Relaxed structures from a DFT study of Zn on C's site in SiC (P63mc); 4H polytype, hexagonal (h) C site

They can include metastable forms, forms that only their symmetry keeps from distorting, and reference structures, such as a clean host or a free molecule. Many lattices were held, and may come from another functional.

A supercell with the defect (35 C, 36 Si and 1 Zn atoms, charge -1, net moment 1 μB), relaxed in r2SCAN:
72
Lattice="9.228 0 0 4.614 7.9917 0 0 0 10.0714" pbc="T T T"
Si 3.073 -0.001 0.004
Si 6.155 -0.001 0.004
Si 4.614 2.668 0.012
Si 3.082 5.322 0.012
Si 6.146 5.322 0.012
Si 9.228 5.322 0.004
C 1.583 2.688 1.795
C 7.645 2.687 1.795
C 4.615 7.937 1.795
C 3.073 -0.001 1.893
C 6.156 0 1.893
C 4.614 2.66 1.89
C 3.075 5.326 1.89
C 6.153 5.326 1.89
C 9.228 5.321 1.893
Si 9.228 1.773 2.256
Si 3.066 1.785 2.515
Si 6.162 1.785 2.515
Si 4.614 4.437 2.517
Si 7.685 4.423 2.515
Si 10.771 4.423 2.515
Si 6.137 7.104 2.515
Si 9.228 7.101 2.525
Si 12.319 7.104 2.515
C 3.12 1.777 4.408
C 6.108 1.777 4.409
Zn 9.229 1.774 4.364
C 4.614 4.437 4.412
C 7.666 4.474 4.408
C 10.792 4.474 4.409
C 6.171 7.061 4.409
C 9.228 7.101 4.414
C 12.285 7.062 4.408
Si 3.069 0.001 5.026
Si 6.159 0.002 5.026
Si 4.614 2.663 5.033
Si 3.078 5.325 5.033
Si 6.151 5.324 5.033
Si 9.229 5.317 5.026
Si 1.702 2.756 5.141
Si 7.527 2.756 5.141
Si 4.614 7.8 5.141
C 4.614 2.663 6.923
C 3.078 5.325 6.922
C 6.151 5.324 6.922
C 9.229 5.325 6.916
C 7.69 7.989 6.916
C 10.766 7.989 6.916
C 1.579 2.685 7.005
C 7.65 2.685 7.005
C 4.614 7.942 7.005
Si 1.541 0.884 7.554
Si 4.614 0.888 7.551
Si 7.687 0.884 7.554
Si 3.101 3.563 7.582
Si 6.128 3.564 7.582
Si 9.228 3.553 7.554
Si 4.614 6.185 7.582
Si 7.688 6.212 7.551
Si 10.769 6.212 7.551
C 1.544 0.882 9.437
C 4.614 0.888 9.449
C 7.685 0.882 9.437
C 3.105 3.566 9.445
C 6.124 3.566 9.445
C 9.228 3.556 9.437
C 4.614 6.181 9.445
C 7.688 6.212 9.449
C 10.768 6.212 9.449
Si 1.562 2.675 10.025
Si 7.666 2.675 10.025
Si 4.614 7.962 10.025

A supercell with the defect (127 C, 128 Si and 1 Zn atoms, charge -1, net moment 1 μB), relaxed in r2SCAN:
256
Lattice="12.304 0 0 6.152 10.6556 0 0 0 20.1428" pbc="T T T"
Si 3.069 0.001 -0.001
Si 6.151 0 0.003
Si 9.233 0.002 0
Si 12.302 5.322 -0.001
Si 10.762 7.99 0.003
Si 13.842 7.991 0.003
C 1.574 2.686 1.799
C 10.717 2.696 1.786
C 6.154 10.596 1.786
C 3.07 0.002 1.89
C 6.153 0.001 1.889
C 9.237 0.005 1.89
C 4.612 2.664 1.882
C 7.686 2.667 1.879
C 3.076 5.326 1.881
C 6.149 5.326 1.881
C 9.221 5.329 1.876
C 12.303 5.323 1.89
C 4.614 7.985 1.878
C 7.687 7.984 1.875
C 10.764 7.991 1.89
C 13.844 7.993 1.889
Si 12.29 1.768 2.258
Si 3.062 1.786 2.513
Si 6.152 1.782 2.516
Si 9.239 1.793 2.511
Si 4.612 4.439 2.515
Si 7.689 4.441 2.514
Si 10.757 4.435 2.512
Si 13.844 4.426 2.513
Si 6.152 7.102 2.514
Si 9.223 7.101 2.518
Si 12.306 7.103 2.521
Si 15.385 7.101 2.516
Si 7.679 9.762 2.513
Si 10.764 9.771 2.522
Si 13.851 9.774 2.522
Si 16.937 9.766 2.512
C 3.115 1.783 4.414
C 6.155 1.781 4.413
C 9.195 1.799 4.412
Zn 12.277 1.751 4.376
C 4.617 4.443 4.414
C 7.685 4.448 4.413
C 10.721 4.536 4.407
C 13.87 4.485 4.414
C 6.156 7.094 4.413
C 9.231 7.106 4.413
C 12.312 7.115 4.415
C 15.384 7.105 4.413
C 7.747 9.678 4.407
C 16.912 9.714 4.411
C 10.776 9.774 4.415
C 13.858 9.779 4.415
Si 6.161 0.004 5.033
Si 9.259 0.015 5.03
Si 4.632 2.668 5.04
Si 7.678 2.673 5.039
Si 3.089 5.347 5.04
Si 6.151 5.326 5.038
Si 12.301 5.333 5.03
Si 9.209 5.361 5.039
Si 4.613 7.973 5.038
Si 7.707 7.959 5.039
Si 10.766 7.994 5.032
Si 13.85 8 5.033
Si 9.223 10.652 5.03
Si 10.623 2.827 5.138
Si 6.208 10.44 5.137
Si 1.689 2.767 5.157
C 3.075 0 6.926
C 6.156 0.003 6.925
C 9.238 0.005 6.924
C 4.617 2.667 6.935
C 7.686 2.67 6.934
C 3.081 5.33 6.935
C 6.151 5.327 6.933
C 9.22 5.333 6.936
C 12.304 5.329 6.926
C 4.617 7.983 6.935
C 7.69 7.98 6.937
C 10.767 7.993 6.925
C 13.846 7.995 6.925
C 1.572 2.686 7.015
C 10.727 2.698 7.014
C 6.16 10.6 7.017
Si 1.537 0.881 7.57
Si 4.614 0.888 7.554
Si 7.695 0.891 7.553
Si 10.774 0.891 7.56
Si 3.096 3.564 7.6
Si 6.151 3.551 7.563
Si 9.205 3.566 7.599
Si 12.3 3.557 7.572
Si 4.613 6.215 7.564
Si 7.688 6.214 7.567
Si 10.762 6.216 7.555
Si 13.843 6.216 7.555
Si 6.153 8.85 7.6
Si 9.225 8.877 7.555
Si 12.305 8.88 7.55
Si 15.386 8.881 7.553
C 12.303 8.878 9.447
C 1.539 0.885 9.466
C 4.612 0.887 9.452
C 7.69 0.888 9.452
C 10.765 0.887 9.46
C 3.088 3.558 9.483
C 6.149 3.55 9.459
C 9.209 3.56 9.485
C 12.303 3.554 9.467
C 4.612 6.212 9.459
C 7.686 6.212 9.461
C 10.762 6.214 9.453
C 13.841 6.214 9.453
C 6.15 8.856 9.487
C 9.224 8.877 9.453
C 15.381 8.878 9.452
Si 6.153 0 10.07
Si 9.23 0 10.073
Si 1.54 2.665 10.079
Si 4.618 2.663 10.085
Si 7.684 2.664 10.085
Si 10.761 2.666 10.077
Si 3.077 5.331 10.085
Si 6.15 5.326 10.079
Si 9.223 5.331 10.086
Si 12.303 5.329 10.077
Si 4.611 7.985 10.086
Si 7.691 7.985 10.087
Si 10.765 7.991 10.071
Si 13.842 7.992 10.07
Si 6.151 10.649 10.076
Si 9.228 10.654 10.076
C 9.227 -0.001 11.962
C 1.538 2.664 11.966
C 4.616 2.661 11.969
C 7.686 2.661 11.969
C 10.765 2.664 11.965
C 6.151 5.327 11.965
C 9.228 5.332 11.97
C 12.304 5.33 11.964
C 15.379 5.331 11.969
C 7.694 7.989 11.971
C 10.767 7.992 11.959
C 13.841 7.992 11.959
C 16.914 7.989 11.97
C 6.152 10.654 11.965
C 9.23 10.654 11.963
C 12.304 10.654 11.959
Si 3.077 1.775 12.592
Si 6.152 1.773 12.595
Si 9.228 1.776 12.591
Si 12.304 1.776 12.59
Si 4.614 4.44 12.594
Si 7.69 4.44 12.594
Si 10.767 4.441 12.592
Si 13.842 4.441 12.592
Si 6.152 7.104 12.594
Si 9.232 7.106 12.596
Si 12.305 7.106 12.59
Si 15.377 7.106 12.595
Si 7.692 9.768 12.592
Si 10.768 9.767 12.59
Si 13.842 9.768 12.589
Si 16.918 9.768 12.591
C 3.078 1.776 14.482
C 6.153 1.774 14.483
C 9.229 1.776 14.481
C 12.305 1.777 14.48
C 4.615 4.441 14.484
C 7.691 4.441 14.484
C 10.768 4.442 14.482
C 13.843 4.442 14.482
C 6.154 7.105 14.484
C 9.233 7.107 14.483
C 12.306 7.107 14.483
C 15.378 7.106 14.483
C 7.693 9.769 14.482
C 10.769 9.768 14.482
C 13.842 9.768 14.482
C 16.918 9.769 14.481
Si 0.001 0 15.101
Si 3.078 -0.001 15.104
Si 6.153 -0.001 15.109
Si 9.227 0 15.104
Si 1.538 2.664 15.102
Si 4.616 2.662 15.104
Si 7.688 2.662 15.103
Si 10.766 2.665 15.101
Si 6.152 5.328 15.106
Si 9.23 5.331 15.103
Si 12.304 5.331 15.104
Si 15.379 5.33 15.104
Si 7.694 7.992 15.103
Si 10.768 7.993 15.109
Si 13.841 7.993 15.109
Si 16.915 7.992 15.103
C 1.539 2.665 16.982
C 4.616 2.661 16.984
C 7.685 2.661 16.983
C 10.763 2.665 16.982
C 6.151 5.327 16.989
C 9.228 5.332 16.982
C 12.303 5.332 16.986
C 15.378 5.331 16.984
C 7.694 7.989 16.982
C 10.767 7.992 16.994
C 13.84 7.992 16.994
C 16.913 7.989 16.983
C 6.152 10.652 16.982
C 9.231 10.653 16.986
C 12.304 10.654 16.994
C 15.376 10.654 16.986
Si 1.539 0.885 17.611
Si 4.612 0.887 17.625
Si 7.689 0.887 17.624
Si 10.762 0.885 17.61
Si 6.15 3.55 17.621
Si 3.082 3.555 17.608
Si 9.217 3.556 17.605
Si 12.302 3.554 17.61
Si 4.611 6.214 17.62
Si 7.688 6.214 17.619
Si 10.764 6.215 17.624
Si 13.84 6.215 17.625
Si 6.15 8.867 17.604
Si 9.226 8.879 17.624
Si 12.303 8.879 17.629
Si 15.379 8.879 17.624
C 1.538 0.883 19.492
C 4.611 0.885 19.517
C 7.688 0.886 19.516
C 10.761 0.884 19.491
C 6.147 3.549 19.51
C 3.089 3.558 19.483
C 9.204 3.561 19.476
C 12.3 3.555 19.492
C 4.61 6.212 19.51
C 7.685 6.212 19.508
C 10.762 6.213 19.516
C 13.839 6.214 19.517
C 6.149 8.853 19.476
C 9.224 8.877 19.516
C 12.301 8.878 19.521
C 15.378 8.878 19.516
Si 1.553 2.673 20.095
Si 4.611 2.665 20.137
Si 7.687 2.667 20.135
Si 10.741 2.677 20.089
Si 3.076 5.324 20.137
Si 6.149 5.326 20.137
Si 9.221 5.325 20.134
Si 4.616 7.987 20.135
Si 7.684 7.986 20.134
Si 6.151 10.626 20.089

A supercell with the defect (35 C, 36 Si and 1 Zn atoms, charge -1, net moment 1 μB), relaxed in HSE06 with r2SCAN's correction to the forces for the k-mesh:
72
Lattice="9.2062 0 0 4.6031 7.9728 0 0 0 10.0483" pbc="T T T"
Si 3.061 0.001 0.005
Si 4.603 2.66 0.014
Si 3.074 5.308 0.014
Si 6.132 5.309 0.015
Si 9.204 5.311 0.006
Si 10.74 7.971 0.006
C 1.585 2.688 1.785
C 7.631 2.682 1.795
C 4.604 7.917 1.787
C 3.063 0.003 1.891
C 6.14 0.001 1.892
C 4.607 2.654 1.889
C 3.07 5.315 1.886
C 6.142 5.314 1.89
C 9.207 5.313 1.892
Si 9.219 1.771 2.235
Si 3.06 1.788 2.51
Si 6.155 1.783 2.511
Si 4.607 4.431 2.513
Si 7.674 4.414 2.512
Si 10.75 4.421 2.512
Si 6.123 7.092 2.511
Si 9.206 7.091 2.521
Si 12.291 7.09 2.512
Zn 9.24 1.759 4.348
C 3.104 1.79 4.401
C 6.112 1.778 4.401
C 4.611 4.435 4.403
C 7.662 4.458 4.402
C 10.776 4.498 4.398
C 12.243 7.037 4.395
C 6.149 7.057 4.402
C 9.199 7.1 4.406
Si 3.05 0.015 5.016
Si 6.142 0.002 5.014
Si 4.604 2.664 5.024
Si 3.074 5.321 5.022
Si 6.14 5.318 5.022
Si 9.21 5.317 5.016
Si 7.518 2.747 5.142
Si 1.691 2.801 5.131
Si 4.565 7.77 5.136
C 3.066 0.002 6.902
C 4.606 2.658 6.908
C 3.073 5.315 6.908
C 6.14 5.312 6.907
C 9.207 5.318 6.903
C 10.74 7.972 6.902
C 1.577 2.688 6.993
C 7.638 2.677 6.992
C 4.601 7.92 6.998
Si 1.532 0.885 7.533
Si 4.6 0.885 7.535
Si 7.667 0.877 7.54
Si 9.208 3.548 7.54
Si 7.668 6.199 7.536
Si 10.743 6.197 7.537
Si 3.095 3.557 7.566
Si 6.113 3.555 7.567
Si 4.603 6.166 7.568
C 1.533 0.879 9.414
C 4.597 0.882 9.429
C 7.66 0.876 9.419
C 9.201 3.547 9.418
C 3.097 3.555 9.423
C 6.107 3.552 9.425
C 4.6 6.158 9.425
C 7.665 6.196 9.43
C 10.738 6.194 9.43
Si 1.559 2.672 9.998
Si 7.649 2.667 10.003
Si 4.601 7.94 9.999

A supercell with the defect (35 C, 36 Si and 1 Zn atoms, charge -1, net moment 1 μB), relaxed in PBEsol with r2SCAN's correction to the forces for the k-mesh:
72
Lattice="9.2371 0 0 4.6185 7.9995 0 0 0 10.0796" pbc="T T T"
Si 3.073 0 0.005
Si 4.616 2.671 0.014
Si 3.082 5.327 0.014
Si 6.15 5.328 0.016
Si 9.234 5.327 0.006
Si 10.776 7.999 0.006
C 1.586 2.693 1.799
C 7.653 2.692 1.8
C 4.619 7.945 1.798
C 3.076 0.001 1.897
C 6.161 0.001 1.897
C 4.619 2.664 1.894
C 6.161 5.334 1.896
C 9.238 5.329 1.897
C 12.315 5.333 1.894
Si 9.241 1.778 2.244
Si 3.072 1.79 2.519
Si 6.171 1.79 2.519
Si 4.622 4.446 2.52
Si 7.698 4.43 2.52
Si 10.784 4.432 2.52
Si 6.146 7.117 2.519
Si 9.239 7.112 2.529
Si 12.333 7.116 2.518
C 3.13 1.786 4.411
C 6.119 1.784 4.412
Zn 9.248 1.785 4.366
C 4.627 4.452 4.415
C 7.684 4.481 4.414
C 10.808 4.492 4.413
C 6.18 7.084 4.413
C 9.24 7.117 4.42
C 12.298 7.077 4.409
Si 3.072 0.01 5.032
Si 6.166 0.007 5.031
Si 4.622 2.675 5.04
Si 3.087 5.338 5.04
Si 6.161 5.337 5.039
Si 9.241 5.328 5.032
Si 1.718 2.776 5.148
Si 7.524 2.764 5.152
Si 4.611 7.803 5.152
C 3.08 0 6.924
C 6.159 0.001 6.923
C 4.62 2.668 6.929
C 3.082 5.335 6.929
C 6.16 5.333 6.928
C 9.239 5.334 6.924
C 1.582 2.691 7.014
C 7.661 2.689 7.015
C 4.619 7.955 7.015
Si 1.541 0.886 7.56
Si 4.616 0.889 7.56
Si 7.693 0.885 7.561
Si 3.105 3.569 7.589
Si 6.131 3.569 7.589
Si 9.237 3.557 7.561
Si 4.618 6.189 7.589
Si 7.694 6.219 7.56
Si 10.778 6.219 7.56
C 1.539 0.881 9.446
C 7.685 0.88 9.447
C 9.231 3.557 9.447
C 4.612 0.886 9.459
C 3.103 3.567 9.454
C 6.123 3.567 9.454
C 4.613 6.181 9.454
C 7.69 6.216 9.459
C 10.772 6.215 9.459
Si 1.56 2.678 10.032
Si 7.671 2.678 10.032
Si 4.616 7.969 10.031
